Relaxed surfaces of Ir3Os7Si10La10 (Pmm2)

Miller indices refer to the conventional cell with roughly a = 21.1 Å, b = 4.2 Å, c = 7.3 Å. A slab's termination, or an adsorbate's site, needn't be the most stable one. Unless it was free, the lattice is the bulk crystal's, which may come from another functional.

A (001) slab (6 Ir, 20 La, 14 Os and 20 Si atoms), relaxed in r2SCAN with the first 20 atoms held:
60
Lattice="4.2149 0 0 0 21.085 0 0 0 27.5598" pbc="T T F"
Si 2.107 4.203 11.34
Si 2.107 8.429 11.349
Si 2.107 12.656 11.349
Si 2.107 16.882 11.34
Si 2.107 0 11.382
La 0 2.124 12.447
La 0 6.319 12.448
La 0 10.542 12.432
La 0 14.766 12.448
La 0 18.961 12.447
La 2.107 0 15.114
La 2.107 4.196 15.112
La 2.107 8.457 15.121
La 2.107 12.628 15.121
La 2.107 16.889 15.112
Si 0 2.115 16.217
Si 0 6.321 16.179
Si 0 14.764 16.179
Si 0 18.97 16.217
Si 0 10.542 16.25
La 2.107 4.191 7.846
La 2.107 16.894 7.846
La 2.107 0 7.857
La 2.107 8.458 7.862
La 2.107 12.627 7.862
Si 0 2.114 8.92
Si 0 6.319 8.88
Si 0 14.766 8.88
Si 0 18.971 8.92
Si 0 10.542 8.955
Ir 0 0 10.138
Os 2.107 2.088 10.129
Os 0 4.228 10.113
Ir 2.107 6.317 10.106
Os 0 8.404 10.124
Os 2.107 10.542 10.146
Os 0 12.681 10.124
Ir 2.107 14.768 10.106
Os 0 16.857 10.113
Os 2.107 18.997 10.129
Os 2.107 2.09 17.444
Os 0 4.23 17.427
Ir 2.107 6.318 17.42
Os 0 8.406 17.439
Os 0 12.679 17.439
Ir 2.107 14.767 17.42
Os 0 16.855 17.427
Os 2.107 18.995 17.444
Ir 0 0 17.454
Os 2.107 10.542 17.461
Si 2.107 4.204 18.637
Si 2.107 8.429 18.646
Si 2.107 12.656 18.646
Si 2.107 16.881 18.637
Si 2.107 0 18.681
La 0 2.128 19.712
La 0 6.319 19.702
La 0 10.542 19.702
La 0 14.766 19.702
La 0 18.957 19.712

A (102) slab (9 Ir, 30 La, 21 Os and 30 Si atoms), relaxed in r2SCAN with the first 50 atoms held:
90
Lattice="4.2149 0 0 0 42.7957 0 0 0 29.9002" pbc="T T F"
Si 2.107 35.939 12.018
La 2.107 14.535 12.148
Si 0 20.971 12.147
Os 0 27.426 12.247
Os 2.107 25.322 12.628
Si 2.107 31.775 12.738
La 0 38.206 12.742
Si 0 16.82 12.827
La 2.107 10.426 12.858
Ir 0 23.264 12.993
Os 2.107 21.203 13.34
Si 2.107 27.608 13.45
La 0 34.041 13.446
La 2.107 6.225 13.575
Si 0 12.673 13.616
Os 0 19.093 13.688
Ir 2.107 17.034 14.038
Si 2.107 23.474 14.207
La 0 29.882 14.181
La 2.107 2.091 14.292
Si 0 8.501 14.265
Os 0 14.979 14.411
Os 2.107 12.877 14.797
Si 2.107 19.325 14.882
La 0 25.749 14.895
Si 0 4.363 15.019
La 2.107 40.751 15.005
Os 0 10.767 15.139
Ir 2.107 8.707 15.478
Si 2.107 15.162 15.611
La 0 21.562 15.619
Si 0 0.195 15.74
La 2.107 36.554 15.74
Os 0 6.65 15.84
Os 2.107 4.545 16.221
Si 2.107 10.998 16.331
La 0 17.429 16.335
Si 0 38.839 16.419
La 2.107 32.445 16.451
Ir 0 2.487 16.586
Os 2.107 0.427 16.933
Si 2.107 6.832 17.042
La 0 13.265 17.038
La 2.107 28.245 17.168
Si 0 34.692 17.208
Os 0 41.112 17.281
Ir 2.107 39.053 17.631
Si 2.107 2.697 17.8
La 0 9.105 17.774
Si 0 30.52 17.858
La 2.107 39.697 7.954
La 2.107 35.339 8.592
Si 0 41.875 8.682
La 2.107 31.204 9.299
Si 0 37.642 9.263
Os 2.107 41.844 9.839
La 2.107 26.994 10.014
Si 0 33.449 10.015
Os 0 39.871 10.238
Ir 2.107 37.799 10.449
La 2.107 22.87 10.741
Si 0 29.273 10.67
Os 0 35.752 10.8
Os 2.107 33.653 11.191
La 0 0.035 11.44
La 2.107 18.732 11.447
Si 0 25.137 11.43
Si 2.107 40.066 11.435
Os 0 31.541 11.535
Ir 2.107 29.481 11.874
Os 0 37.002 18.015
La 2.107 23.88 18.291
Os 2.107 34.899 18.401
La 0 4.968 18.454
Si 0 26.425 18.501
Si 2.107 41.346 18.47
Os 0 32.791 18.743
Ir 2.107 30.732 19.085
La 0 0.789 19.179
Si 2.107 37.185 19.205
Os 0 28.682 19.437
Os 2.107 26.577 19.708
Si 2.107 33.017 19.929
La 0 39.449 19.887
Ir 0 24.63 20.104
Si 2.107 28.834 20.63
La 0 35.287 20.606
Si 2.107 24.566 21.208
La 0 31.109 21.328
La 0 26.862 21.966

A (511) slab (12 Ir, 40 La, 28 Os and 40 Si atoms), relaxed in r2SCAN with the first 50 atoms held:
120
Lattice="8.4223 0 0 2.1243 27.8833 0 0 0 25.7859" pbc="T T F"
La 8.316 1.633 11.004
La 1.989 7.22 11.002
La 4.113 12.796 11.013
La 6.221 18.356 10.997
La 8.33 23.957 11.018
Ir 5.244 1.201 11.501
Os 6.314 3.968 11.494
Os 7.388 6.77 11.521
Os 8.423 9.588 11.531
Ir 1.04 12.366 11.511
Os 2.1 15.138 11.501
Os 3.169 17.944 11.527
Ir 4.232 20.715 11.518
Os 5.279 23.492 11.502
Os 6.319 26.308 11.516
La 3.263 3.568 12.035
La 5.372 9.11 12.005
La 7.473 14.723 12.03
La 9.585 20.283 12.017
La 3.27 25.845 12.003
Si 3.124 0.413 12.417
Si 5.295 5.969 12.447
Si 7.343 11.572 12.423
Si 9.485 17.128 12.43
Si 3.172 22.715 12.439
Si 6.31 2.395 13.349
Si 6.317 24.697 13.339
Si 8.419 7.978 13.355
Si 2.098 13.565 13.357
Si 4.244 19.117 13.364
La 8.302 4.832 13.761
La 2.003 10.408 13.772
La 4.112 15.968 13.757
La 6.221 21.569 13.777
La 8.331 27.128 13.763
Os 4.205 1.58 14.253
Os 5.279 4.383 14.28
Os 6.314 7.2 14.291
Ir 7.353 9.979 14.271
Os 8.413 12.75 14.26
Os 9.482 15.556 14.286
Ir 2.123 18.327 14.277
Os 3.169 21.104 14.262
Os 4.21 23.921 14.275
Ir 5.259 26.696 14.26
La 1.153 1.18 14.794
La 3.263 6.722 14.764
La 5.364 12.335 14.789
La 7.475 17.895 14.776
La 9.583 23.457 14.762
Si 8.493 1.583 7.803
Si 2.182 7.144 7.818
Si 4.288 12.751 7.811
Si 6.381 18.305 7.809
Si 8.526 23.854 7.819
La 1.855 4.097 8.046
La 3.904 9.708 8.006
La 8.155 20.8 8.021
La 10.227 26.418 7.989
La 6.067 15.257 8.05
Ir 7.483 3.469 8.833
Os 8.605 6.381 8.839
Ir 3.278 14.636 8.845
Os 4.392 17.545 8.849
Ir 6.515 23.105 8.846
La 3.588 0.226 8.95
Os 6.509 0.837 8.862
Os 1.198 9.037 8.865
Os 2.307 12.005 8.874
Os 5.406 20.194 8.86
Os 7.519 25.73 8.86
La 5.683 5.829 8.979
La 7.808 11.394 8.953
La 1.469 16.983 8.988
La 3.574 22.563 8.998
Si 5.281 2.784 9.661
Si 7.458 8.343 9.691
Si 1.07 13.948 9.668
Si 3.228 19.5 9.672
Si 5.321 25.08 9.686
Si 8.448 4.767 10.611
Si 2.162 10.355 10.633
Si 4.238 15.936 10.624
Si 6.385 21.495 10.626
Si 8.481 27.069 10.618
Si 3.135 3.608 15.166
Si 5.2 9.196 15.159
Si 7.347 14.759 15.164
Si 9.432 20.345 15.161
Si 3.107 25.918 15.154
Si 4.147 0.025 16.104
Si 6.27 5.614 16.109
Si 8.355 11.194 16.116
Si 2.09 16.749 16.119
Si 4.168 22.332 16.092
La 8.018 8.127 16.774
La 1.692 13.715 16.803
La 3.779 19.302 16.827
La 5.921 24.841 16.776
Os 2.989 1.978 16.929
La 5.848 2.593 16.889
Os 4.074 4.959 16.934
Ir 5.065 7.59 16.94
Os 6.174 10.503 16.925
Os 7.193 13.15 16.938
Ir 8.306 16.064 16.944
Os 9.281 18.695 16.918
Os 1.972 21.685 16.92
Ir 2.976 24.307 16.932
Os 4.096 27.212 16.922
La 5.519 15.441 17.738
La 1.354 4.279 17.771
La 3.429 9.893 17.768
La 7.688 20.998 17.793
La 9.759 26.621 17.756
Si 1.007 1.214 17.987
Si 3.055 6.836 17.965
Si 5.201 12.393 17.976
Si 7.3 17.95 17.98
Si 9.387 23.563 17.96

A (100) slab (3 Ir, 10 La, 7 Os and 10 Si atoms), relaxed in r2SCAN with the first 18 atoms held:
30
Lattice="4.2149 0 0 0 7.2918 0 0 0 34.6351" pbc="T T F"
Si 2.107 1.205 12.023
La 2.107 4.978 12.016
Os 0 7.281 12.048
La 0 2.314 14.139
Si 0 6.045 14.141
Ir 2.107 7.275 14.137
Os 0 0.001 16.225
Si 2.107 1.214 16.249
La 2.107 4.987 16.277
Os 2.107 0.023 18.362
La 0 2.298 18.362
Si 0 6.116 18.362
La 2.107 4.987 20.448
Os 0 0.001 20.5
Si 2.107 1.214 20.476
La 0 2.314 22.586
Si 0 6.045 22.584
Ir 2.107 7.275 22.588
La 2.107 5.454 7.526
Si 2.107 1.182 7.731
Ir 0 0.092 7.95
La 0 2.33 9.875
Os 2.107 7.258 9.937
Si 0 6.045 9.955
Os 0 0.045 24.643
Si 2.107 1.258 24.675
La 2.107 4.987 24.828
Os 2.107 7.245 26.673
Si 0 6.14 26.892
La 0 1.785 27.232

A (010) slab (9 Ir, 30 La, 21 Os and 30 Si atoms), relaxed in r2SCAN with the first 30 atoms held:
90
Lattice="7.2918 0 0 0 21.085 0 0 0 26.1772" pbc="T T F"
Ir 0.015 0 12.035
La 2.313 2.124 12.035
Si 6.083 2.115 12.035
Os 7.281 4.228 12.035
La 2.314 6.319 12.035
Si 6.045 6.321 12.035
Os 0.001 8.405 12.035
La 2.298 10.542 12.035
Si 6.116 10.542 12.035
Os 0.001 12.68 12.035
La 2.314 14.766 12.035
Si 6.045 14.764 12.035
Os 7.281 16.857 12.035
La 2.313 18.961 12.035
Si 6.083 18.97 12.035
Si 1.247 0 14.142
La 4.98 0 14.142
Os 0.006 2.09 14.142
Si 1.205 4.203 14.142
La 4.978 4.196 14.142
Ir 7.275 6.317 14.142
Si 1.214 8.429 14.142
La 4.987 8.457 14.142
Os 0.023 10.542 14.142
La 4.987 12.628 14.142
Si 1.214 12.656 14.142
Ir 7.275 14.768 14.142
Si 1.205 16.882 14.142
La 4.978 16.889 14.142
Os 0.006 18.995 14.142
La 1.8 2.169 7.439
La 1.78 6.349 7.407
La 1.783 10.542 7.418
La 1.78 14.736 7.407
La 1.8 18.916 7.439
Si 6.128 2.097 7.745
Si 6.107 6.312 7.681
Si 6.148 10.542 7.73
Si 6.107 14.773 7.681
Si 6.128 18.988 7.745
Ir 7.236 0 7.975
Os 7.219 4.208 7.954
Os 7.217 8.411 7.959
Os 7.217 12.674 7.959
Os 7.219 16.877 7.954
La 4.972 4.216 9.807
La 4.987 8.439 9.794
La 4.987 12.646 9.794
La 4.972 16.869 9.807
La 4.965 0 9.859
Si 1.262 8.423 9.947
Si 1.262 12.662 9.947
Si 1.294 0 9.955
Os 0.056 2.095 9.963
Si 1.253 4.209 9.95
Ir 0.016 6.316 9.959
Os 0.08 10.542 9.962
Ir 0.016 14.769 9.959
Si 1.253 16.876 9.95
Os 0.056 18.99 9.963
Ir 7.271 0 16.219
Si 6.034 2.109 16.227
Os 7.232 4.224 16.215
Si 5.999 6.321 16.224
Os 7.243 8.414 16.222
Si 6.059 10.542 16.227
Os 7.243 12.671 16.222
Si 5.999 14.764 16.224
Os 7.232 16.86 16.215
Si 6.034 18.976 16.227
La 2.323 6.322 16.318
La 2.323 14.763 16.318
La 2.314 2.099 16.369
La 2.295 10.542 16.364
La 2.314 18.986 16.369
Os 0.072 2.106 18.222
Ir 0.054 6.319 18.207
Os 0.07 10.542 18.242
Ir 0.054 14.766 18.207
Os 0.072 18.979 18.222
Si 1.157 4.221 18.435
Si 1.155 8.419 18.449
Si 1.155 12.666 18.449
Si 1.157 16.864 18.435
Si 1.175 0 18.506
La 5.484 4.153 18.732
La 5.478 8.47 18.721
La 5.478 12.615 18.721
La 5.484 16.932 18.732
La 5.501 0 18.758

A (102) slab (9 Ir, 30 La, 21 Os and 30 Si atoms), relaxed in r2SCAN with the first 50 atoms held:
90
Lattice="4.2149 0 0 0 42.7957 0 0 0 29.8809" pbc="T T F"
Si 2.107 23.474 12.044
La 2.107 2.091 12.13
Si 0 8.501 12.103
Os 0 14.979 12.248
Os 2.107 12.877 12.635
Si 2.107 19.325 12.719
La 0 25.749 12.732
La 2.107 40.751 12.843
Si 0 4.363 12.856
Os 0 10.767 12.977
Ir 2.107 8.707 13.315
Si 2.107 15.162 13.448
La 0 21.562 13.456
Si 0 0.195 13.577
La 2.107 36.554 13.578
Os 0 6.65 13.677
Os 2.107 4.545 14.058
Si 2.107 10.998 14.168
La 0 17.429 14.172
La 2.107 32.445 14.288
Si 0 38.839 14.257
Ir 0 2.487 14.423
Os 2.107 0.427 14.77
Si 2.107 6.832 14.88
La 0 13.265 14.876
La 2.107 28.245 15.005
Si 0 34.692 15.046
Os 0 41.112 15.118
Ir 2.107 39.053 15.468
Si 2.107 2.697 15.637
La 0 9.105 15.611
La 2.107 24.11 15.722
Si 0 30.52 15.695
Os 0 36.998 15.841
Os 2.107 34.896 16.227
La 0 4.972 16.325
Si 2.107 41.345 16.312
La 2.107 19.975 16.435
Si 0 26.382 16.449
Os 0 32.786 16.569
Ir 2.107 30.726 16.908
La 0 0.786 17.049
Si 2.107 37.181 17.041
La 2.107 15.778 17.17
Si 0 22.214 17.169
Os 0 28.669 17.27
Os 2.107 26.564 17.651
Si 0 18.063 17.849
Si 2.107 33.017 17.761
La 0 39.449 17.765
La 2.107 27.13 7.935
La 2.107 22.885 8.573
Si 0 29.429 8.693
La 2.107 18.737 9.278
Si 0 25.158 9.269
Ir 2.107 29.363 9.796
La 2.107 14.533 10.02
Si 0 20.972 9.979
Os 0 27.416 10.192
Os 2.107 25.31 10.463
La 2.107 10.42 10.733
Si 0 16.818 10.661
Ir 0 23.26 10.815
Os 2.107 21.201 11.165
La 2.107 6.231 11.445
Si 2.107 27.567 11.399
Si 0 12.672 11.46
Os 0 19.091 11.515
La 0 30.112 11.611
Ir 2.107 17.031 11.864
Ir 0 24.509 18.028
Os 2.107 22.447 18.376
La 0 35.281 18.438
La 2.107 11.161 18.468
Si 0 13.941 18.492
Si 2.107 28.853 18.469
Os 0 20.335 18.723
Ir 2.107 18.278 19.072
Si 2.107 24.719 19.232
La 0 31.122 19.161
Os 0 16.226 19.428
Os 2.107 14.114 19.677
Si 2.107 20.563 19.914
La 0 26.999 19.886
Os 0 12.144 20.074
Si 2.107 16.362 20.598
La 0 22.798 20.614
Si 2.107 12.109 21.227
La 0 18.629 21.311
La 0 14.309 21.932

A (101) slab (6 Ir, 20 La, 14 Os and 20 Si atoms), relaxed in r2SCAN with the first 34 atoms held:
60
Lattice="4.2149 0 0 0 22.3102 0 0 0 31.7169" pbc="T T F"
Ir 2.107 10.731 12.045
Si 0 6.37 12.292
Si 2.107 13.13 12.518
Os 0 8.759 12.734
La 0 15.481 12.851
La 2.107 0.044 13.31
Os 2.107 6.744 13.449
Si 0 2.372 13.674
Si 2.107 9.132 13.891
Ir 0 4.771 14.14
La 0 11.494 14.247
La 2.107 18.331 14.711
Os 2.107 2.793 14.815
Si 0 20.695 15.013
Si 2.107 5.174 15.304
Os 0 0.767 15.498
La 0 7.53 15.617
La 2.107 14.389 16.074
Ir 2.107 21.101 16.175
Si 0 16.729 16.46
Si 2.107 1.188 16.638
Os 0 19.133 16.874
La 0 3.515 17.006
La 2.107 10.359 17.458
Os 2.107 17.121 17.593
Si 0 12.716 17.773
Si 2.107 19.507 18.028
Os 0 15.093 18.271
La 0 21.861 18.377
La 2.107 6.394 18.832
Ir 2.107 13.115 18.937
Si 0 8.753 19.183
Si 2.107 15.513 19.41
Os 0 11.142 19.625
La 2.107 16.115 7.931
Si 0 18.523 8.309
La 2.107 12.031 9.214
Ir 2.107 18.626 9.404
Si 0 14.368 9.568
Os 0 16.764 10.098
La 2.107 7.98 10.603
Os 2.107 14.728 10.697
Si 0 10.33 10.881
La 0 19.637 11.09
Si 2.107 17.1 11.267
Os 0 12.705 11.362
La 2.107 4.017 11.976
La 0 17.865 19.721
Si 0 4.773 20.419
Os 2.107 9.135 20.356
Si 2.107 11.518 20.784
La 2.107 2.047 20.863
Ir 0 7.169 21.03
La 0 13.865 21.094
Os 2.107 5.159 21.569
Si 2.107 7.517 22.176
Os 0 3.278 22.284
La 0 9.89 22.479
Si 2.107 3.434 23.431
La 0 5.697 23.799

A (201) slab (6 Ir, 20 La, 14 Os and 20 Si atoms), relaxed in r2SCAN with the first 28 atoms held:
60
Lattice="4.2149 0 0 0 25.637 0 0 0 29.6262" pbc="T T F"
Si 2.107 12.438 12.209
Os 2.107 10.018 12.425
Os 0 22.873 12.393
Si 0 20.446 12.641
La 2.107 18.088 12.899
La 0 0.267 13.109
Si 2.107 23.543 13.405
Ir 0 8.305 13.621
Os 2.107 21.128 13.628
Si 0 5.868 13.817
La 2.107 3.528 14.092
La 0 11.358 14.302
Si 2.107 9.005 14.634
Os 2.107 6.581 14.802
Os 0 19.357 14.825
Si 0 16.933 14.984
La 2.107 14.578 15.315
La 0 22.421 15.498
Si 2.107 20.067 15.809
Os 0 4.812 16.005
Ir 2.107 17.63 15.998
Si 0 2.388 16.179
La 2.107 0.029 16.523
La 0 7.864 16.719
Si 2.107 5.525 16.991
Ir 2.107 3.091 17.188
Os 0 15.915 17.192
Si 0 13.496 17.408
Si 0 1.885 7.885
La 2.107 25.238 8.138
Os 2.107 2.342 8.947
Si 0 12.914 8.989
La 2.107 10.501 9.327
La 0 3.916 9.978
Ir 2.107 13.339 9.996
Os 0 0.722 10.137
Si 0 23.923 10.194
La 2.107 21.545 10.555
Si 2.107 1.402 11.142
Os 0 11.771 11.229
Ir 2.107 24.568 11.197
La 0 14.796 11.331
Si 0 9.352 11.415
La 2.107 6.998 11.742
La 0 18.937 17.878
Si 2.107 16.582 18.203
La 2.107 11.14 18.285
Os 0 1.391 18.385
Os 2.107 14.163 18.388
Si 0 24.563 18.492
La 0 4.376 19.074
Si 2.107 2.008 19.385
Os 2.107 25.215 19.496
Ir 0 12.594 19.621
La 2.107 22.022 19.65
La 0 15.432 20.29
Si 2.107 13.02 20.628
Os 0 23.596 20.681
La 0 0.703 21.463
Si 2.107 24.049 21.742

A (201) slab (9 Ir, 30 La, 21 Os and 30 Si atoms), relaxed in r2SCAN with the first 26 atoms held:
90
Lattice="4.2149 0 0 0 25.637 0 0 0 35.6233" pbc="T T F"
La 2.107 14.578 15.315
La 0 22.421 15.498
Si 2.107 20.067 15.809
Os 0 4.812 16.005
Ir 2.107 17.63 15.998
Si 0 2.388 16.179
La 2.107 0.029 16.523
La 0 7.864 16.719
Si 2.107 5.525 16.991
Ir 2.107 3.091 17.188
Os 0 15.915 17.192
Si 0 13.496 17.408
La 2.107 11.129 17.704
La 0 18.957 17.914
Si 2.107 16.586 18.206
Os 0 1.384 18.39
Os 2.107 14.166 18.422
Si 0 24.594 18.639
La 2.107 22.236 18.896
La 0 4.415 19.106
Si 2.107 2.054 19.402
Ir 0 12.452 19.618
Os 2.107 25.276 19.625
Si 0 10.016 19.814
La 2.107 7.676 20.089
La 0 15.506 20.299
Si 0 1.994 8.05
La 2.107 25.353 8.248
Os 2.107 2.443 9.122
Si 0 13.097 9.247
La 2.107 10.704 9.464
La 0 4.01 10.154
Os 0 0.796 10.279
Ir 2.107 13.496 10.282
Si 0 24.003 10.252
La 2.107 21.613 10.559
Si 2.107 1.435 11.289
Ir 2.107 24.614 11.284
Os 0 11.881 11.433
Si 0 9.455 11.48
La 0 14.929 11.613
La 2.107 7.087 11.753
Os 0 22.884 12.41
Os 2.107 10.062 12.512
Si 2.107 12.498 12.479
Si 0 20.467 12.629
La 2.107 18.132 12.914
La 0 0.269 13.279
Si 2.107 23.533 13.457
Ir 0 8.32 13.649
Os 2.107 21.118 13.615
Si 0 5.887 13.813
La 2.107 3.54 14.025
La 0 11.353 14.464
Si 2.107 9.003 14.689
Os 2.107 6.58 14.806
Os 0 19.353 14.813
Si 0 16.933 14.974
Si 2.107 13.153 20.643
Os 2.107 10.733 20.814
Os 0 23.506 20.819
Si 0 21.082 20.928
La 2.107 18.732 21.148
La 0 0.914 21.568
Si 2.107 24.196 21.81
Os 0 8.965 22.011
Ir 2.107 21.762 21.968
Si 0 6.542 22.114
La 2.107 4.178 22.337
La 0 11.964 22.708
Si 2.107 9.645 23
Si 0 17.583 23.133
Os 0 20.019 23.103
Ir 2.107 7.221 23.158
La 0 22.994 23.866
La 2.107 15.151 24
Si 2.107 20.626 24.135
Os 2.107 18.199 24.18
Si 0 3.033 24.33
Os 0 5.487 24.287
La 0 8.443 25.065
Os 2.107 3.646 25.338
Si 2.107 6.072 25.313
Ir 0 16.584 25.33
La 2.107 0.435 25.474
La 0 19.374 26.15
Si 2.107 16.983 26.365
Os 0 2.006 26.497
La 0 4.74 27.336
Si 2.107 2.455 27.567

A (011) slab (9 Ir, 30 La, 21 Os and 30 Si atoms), relaxed in r2SCAN with the first 40 atoms held:
90
Lattice="8.4223 0 0 0 21.085 0 0 0 26.0109" pbc="T T F"
Si 6.338 0 10.893
Si 6.302 4.203 10.872
Si 6.31 8.429 10.876
Si 6.31 12.656 10.876
Si 6.302 16.882 10.872
Si 3.157 2.115 11.488
Si 3.124 6.321 11.469
Si 3.186 10.542 11.505
Si 3.124 14.764 11.469
Si 3.157 18.97 11.488
Ir 4.217 0 12.101
Os 4.195 4.228 12.088
Os 4.205 8.405 12.093
Os 4.205 12.68 12.093
Os 4.195 16.857 12.088
La 1.147 0 12.761
La 1.145 4.196 12.759
La 1.153 8.457 12.764
La 1.153 12.628 12.764
La 1.145 16.889 12.759
La 6.193 10.542 13.243
La 6.206 2.124 13.25
La 6.207 6.319 13.251
La 6.207 14.766 13.251
La 6.206 18.961 13.25
Os 3.155 2.09 13.921
Ir 3.135 6.317 13.909
Os 3.169 10.542 13.929
Ir 3.135 14.768 13.909
Os 3.155 18.995 13.921
Si 4.229 0 14.542
Si 4.193 4.203 14.521
Si 4.2 8.429 14.525
Si 4.2 12.656 14.525
Si 4.193 16.882 14.521
Si 1.047 2.115 15.137
Si 1.015 6.321 15.118
Si 1.015 14.764 15.118
Si 1.047 18.97 15.137
Si 1.077 10.542 15.154
Si 5.391 6.311 7.706
Si 5.404 10.542 7.744
Si 5.391 14.774 7.706
Si 5.369 2.099 7.764
Si 5.369 18.986 7.764
Ir 6.186 0 8.52
Os 6.192 4.211 8.506
Os 6.191 8.41 8.508
Os 6.191 12.675 8.508
Os 6.192 16.874 8.506
La 8.062 2.155 9.006
La 3.398 4.203 8.995
La 8.076 6.347 8.951
La 3.426 8.459 8.988
La 8.063 10.542 8.982
La 3.426 12.626 8.988
La 8.076 14.738 8.951
La 3.398 16.882 8.995
La 8.062 18.93 9.006
La 3.356 0 9.054
Os 5.273 2.092 10.302
Ir 5.255 6.316 10.289
Os 5.289 10.542 10.307
Ir 5.255 14.769 10.289
Os 5.273 18.993 10.302
Ir 2.095 0 15.721
Os 2.076 4.227 15.708
Os 2.08 8.412 15.72
Os 2.08 12.672 15.72
Os 2.076 16.858 15.708
La 7.69 8.465 16.935
La 7.69 12.62 16.935
La 7.689 0 17.02
La 3.941 2.115 17.019
La 7.699 4.167 16.981
La 3.978 6.32 16.96
La 3.927 10.542 17.009
La 3.978 14.765 16.96
La 7.699 16.918 16.981
La 3.941 18.97 17.019
Os 1.153 2.103 17.503
Ir 1.144 6.317 17.489
Os 1.135 10.542 17.52
Ir 1.144 14.768 17.489
Os 1.153 18.982 17.503
Si 1.959 4.22 18.249
Si 1.959 16.865 18.249
Si 1.936 0 18.31
Si 1.93 8.419 18.258
Si 1.93 12.666 18.258

A (302) slab (12 Ir, 40 La, 28 Os and 40 Si atoms), relaxed in r2SCAN with the first 80 atoms held:
120
Lattice="4.2149 0 0 0 47.5061 0 0 0 33.051" pbc="T T F"
Os 2.107 26.937 12.146
La 2.107 5.651 12.362
Si 0 8.036 12.367
Os 0 10.464 12.458
Os 2.107 41.516 12.817
Si 2.107 43.94 12.902
La 0 46.32 12.905
La 2.107 20.221 13.027
Si 0 22.604 12.983
Os 0 25.031 13.116
Os 2.107 8.573 13.458
Si 2.107 11.001 13.549
La 0 13.39 13.559
Si 0 37.184 13.634
La 2.107 34.807 13.664
Os 0 39.609 13.782
Ir 2.107 23.174 14.073
Si 2.107 25.614 14.184
La 0 27.969 14.209
La 2.107 1.925 14.293
Si 0 4.281 14.315
Ir 0 6.722 14.428
Ir 2.107 37.747 14.728
Si 2.107 40.189 14.848
La 0 42.564 14.836
La 2.107 16.519 14.947
Si 0 18.89 14.989
Os 0 21.329 15.05
Os 2.107 4.863 15.383
Si 2.107 7.29 15.522
La 0 9.666 15.49
La 2.107 31.083 15.599
Si 0 33.468 15.604
Os 0 35.896 15.695
Os 2.107 19.442 16.054
Si 2.107 21.866 16.138
La 0 24.246 16.142
Si 0 0.53 16.219
La 2.107 45.653 16.263
Os 0 2.957 16.353
Os 2.107 34.005 16.694
Si 2.107 36.433 16.786
La 0 38.822 16.795
La 2.107 12.732 16.901
Si 0 15.11 16.87
Os 0 17.534 17.018
Ir 2.107 1.1 17.309
Si 2.107 3.54 17.42
La 0 5.895 17.446
La 2.107 27.357 17.529
Si 0 29.713 17.552
Ir 0 32.154 17.665
Ir 2.107 15.673 17.964
Si 2.107 18.115 18.084
La 0 20.489 18.073
La 2.107 41.951 18.183
Si 0 44.322 18.226
Os 0 46.761 18.286
Os 2.107 30.295 18.619
La 0 35.098 18.726
La 2.107 9.008 18.835
Si 0 11.394 18.84
Si 2.107 32.722 18.758
Os 0 13.822 18.931
Os 2.107 44.874 19.29
La 0 2.172 19.378
Si 2.107 47.298 19.374
La 2.107 23.579 19.499
Si 0 25.962 19.455
Os 0 28.389 19.589
Os 2.107 11.931 19.931
Si 2.107 14.359 20.022
La 0 16.747 20.032
La 2.107 38.164 20.137
Si 0 40.542 20.106
Os 0 42.966 20.254
Ir 2.107 26.532 20.545
Si 2.107 28.972 20.656
La 0 31.327 20.682
Ir 0 10.08 20.901
Si 0 1.074 7.921
La 2.107 46.286 7.887
Os 2.107 1.395 9.033
La 2.107 42.329 9.822
Si 0 44.726 9.759
Os 0 47.146 10.015
La 0 2.816 10.262
La 2.107 9.636 10.503
Si 0 12.253 10.661
Ir 2.107 45.237 10.842
Si 2.107 0.19 11.098
La 2.107 24.217 11.089
Si 0 26.622 11.169
Ir 2.107 12.371 11.676
La 2.107 38.609 11.747
Si 0 40.963 11.753
Os 0 43.394 11.798
Ir 2.107 41.113 21.211
Si 0 22.235 21.314
Si 2.107 43.546 21.318
La 0 45.911 21.279
Os 0 24.694 21.517
Si 2.107 10.191 21.82
La 0 12.797 21.907
Si 0 36.833 21.957
La 2.107 19.581 22.141
Os 0 39.267 22.169
Os 2.107 22.756 22.392
La 2.107 34.351 22.524
Si 2.107 25.178 22.59
La 0 27.562 22.577
Os 2.107 37.344 23.063
La 0 42.153 23.233
Si 2.107 39.774 23.26
Os 0 21.005 23.369
Ir 0 35.608 24.03
Si 2.107 21.324 24.479
La 0 23.63 24.487
Si 2.107 35.881 25.101
La 0 38.297 25.131
